Relaxed structures: Pnma LaYO3(001) on Fm-3m Xe(110)

1 cell of LaYO3(001) on 2 of Xe(110), with [100] along [001]; the film is strained by +2.0% and +0.8% in the plane and −1.1% along its normal. The learned potential PET-MAD placed the film on the substrate, for up to three pairs of terminations. DFT then relaxed up to 6 Å on each side of the interface, with the rest of the substrate held and the rest of the film rigid, and the same atoms of each slab alone.

The interface (14 La, 42 O, 18 Xe and 14 Y atoms), relaxed in r2SCAN+rVV10:
88
Lattice="0 6.1209 0 -8.6563 0 0 0 0 51.84" pbc="T T F"
Xe -4.349 0.002 6.617
Xe -0.021 0.002 6.617
Xe -6.516 3.061 8.874
Xe -2.188 3.061 8.874
Xe -4.354 6.117 11.085
Xe -0.026 6.117 11.085
Xe -6.492 3.061 13.307
Xe -2.164 3.061 13.307
Xe -4.328 0 15.471
Xe 0 0 15.471
Xe -6.492 3.061 17.635
Xe -2.164 3.061 17.635
Xe -4.341 0.01 19.796
Xe -0.011 0.009 19.8
Xe -6.506 3.079 22.077
Xe -2.179 3.081 22.067
Xe -4.359 0.013 23.995
Xe -0.008 0.017 23.991
O -4.121 2.765 26.305
O -0.264 2.768 26.299
La -6.521 2.052 26.884
O -6.519 4.386 26.863
La -2.19 1.713 26.997
Y -4.363 4.76 27.2
Y -0.021 4.763 27.193
O -2.192 5.37 27.482
O -8.036 0.66 28.151
O -5.015 0.654 28.155
O -8.392 3.973 29.134
O -4.646 3.97 29.142
O -2.195 2.25 29.199
La -6.52 5.307 29.826
Y -4.368 1.893 29.959
Y -0.019 1.899 29.957
La -2.188 4.63 30.128
O -6.524 1.566 30.68
O -3.703 0.098 31.128
O -0.68 0.114 31.136
O -0.682 3.14 31.724
O -3.744 3.093 31.76
O -6.518 4.592 32.117
La -2.197 1.594 32.754
Y -4.355 4.961 32.875
Y -0.028 4.962 32.871
La -6.515 2.21 32.992
O -2.195 5.33 33.628
O -8.043 0.671 34.016
O -4.979 0.704 33.993
O -8.035 3.726 34.625
O -4.972 3.767 34.658
O -2.196 2.268 35.018
La -6.514 5.271 35.654
Y -4.357 1.902 35.773
Y -0.029 1.902 35.774
La -2.197 4.653 35.892
O -6.52 1.531 36.529
O -3.74 0.034 36.89
O -0.673 0.073 36.917
O -0.682 3.14 37.525
O -3.744 3.093 37.562
O -6.518 4.592 37.919
La -2.197 1.594 38.556
Y -4.355 4.961 38.676
Y -0.028 4.962 38.672
La -6.515 2.21 38.794
O -2.195 5.33 39.429
O -8.043 0.671 39.817
O -4.979 0.704 39.794
O -8.035 3.726 40.427
O -4.972 3.767 40.459
O -2.191 2.252 40.852
La -6.524 5.331 41.414
Y -4.339 1.933 41.599
Y -0.046 1.927 41.601
La -2.202 4.631 41.743
O -6.518 1.587 42.341
O -4.094 5.974 42.426
O -0.296 5.963 42.419
O -3.681 3.178 43.381
O -0.71 3.178 43.374
O -6.523 4.543 44.193
Y -4.351 5.195 44.376
Y -0.04 5.195 44.372
La -6.521 2.117 44.557
La -2.197 1.785 44.681
O -2.194 5.558 44.678
O -8.483 1.099 45.221
O -4.559 1.1 45.23

The strained slab of Pnma LaYO3(001) alone (14 La, 42 O and 14 Y atoms), relaxed in r2SCAN+rVV10:
70
Lattice="0 6.1209 0 -8.6563 0 0 0 0 32" pbc="T T F"
O -4.14 2.736 6.559
O -0.243 2.739 6.553
La -6.521 2.061 7.141
O -6.519 4.412 7.054
La -2.19 1.71 7.229
Y -4.368 4.758 7.412
Y -0.015 4.761 7.405
O -2.192 5.37 7.66
O -8.035 0.638 8.399
O -5.016 0.632 8.403
O -8.383 3.958 9.338
O -4.656 3.955 9.346
O -2.195 2.248 9.434
La -6.519 5.307 10.049
Y -4.367 1.887 10.187
Y -0.019 1.893 10.185
La -2.187 4.624 10.357
O -6.524 1.568 10.908
O -3.7 0.091 11.351
O -0.683 0.106 11.359
O -3.743 3.095 11.987
O -0.682 3.141 11.95
O -6.518 4.594 12.344
La -2.196 1.595 12.981
Y -4.354 4.963 13.102
Y -0.027 4.963 13.098
La -6.515 2.212 13.219
O -2.195 5.332 13.854
O -8.043 0.673 14.242
O -4.979 0.705 14.219
O -8.034 3.728 14.852
O -4.971 3.768 14.885
O -2.195 2.27 15.245
La -6.514 5.273 15.881
Y -4.356 1.904 16
Y -0.028 1.903 16.001
La -2.196 4.655 16.119
O -6.519 1.533 16.756
O -3.739 0.036 17.117
O -0.673 0.075 17.143
O -3.743 3.095 17.788
O -0.682 3.141 17.752
O -6.518 4.594 18.146
La -2.196 1.595 18.783
Y -4.354 4.963 18.903
Y -0.027 4.963 18.899
La -6.515 2.212 19.021
O -2.195 5.332 19.656
O -8.043 0.673 20.044
O -4.979 0.705 20.021
O -8.034 3.728 20.653
O -4.971 3.768 20.686
O -2.19 2.254 21.079
La -6.523 5.333 21.641
Y -4.338 1.934 21.826
Y -0.045 1.929 21.828
La -2.202 4.632 21.97
O -6.518 1.589 22.568
O -0.295 5.965 22.645
O -4.093 5.975 22.653
O -3.68 3.179 23.608
O -0.709 3.179 23.601
O -6.522 4.545 24.42
Y -4.35 5.197 24.602
Y -0.039 5.197 24.599
La -6.52 2.118 24.784
La -2.196 1.786 24.907
O -2.194 5.56 24.905
O -8.483 1.101 25.448
O -4.558 1.101 25.456
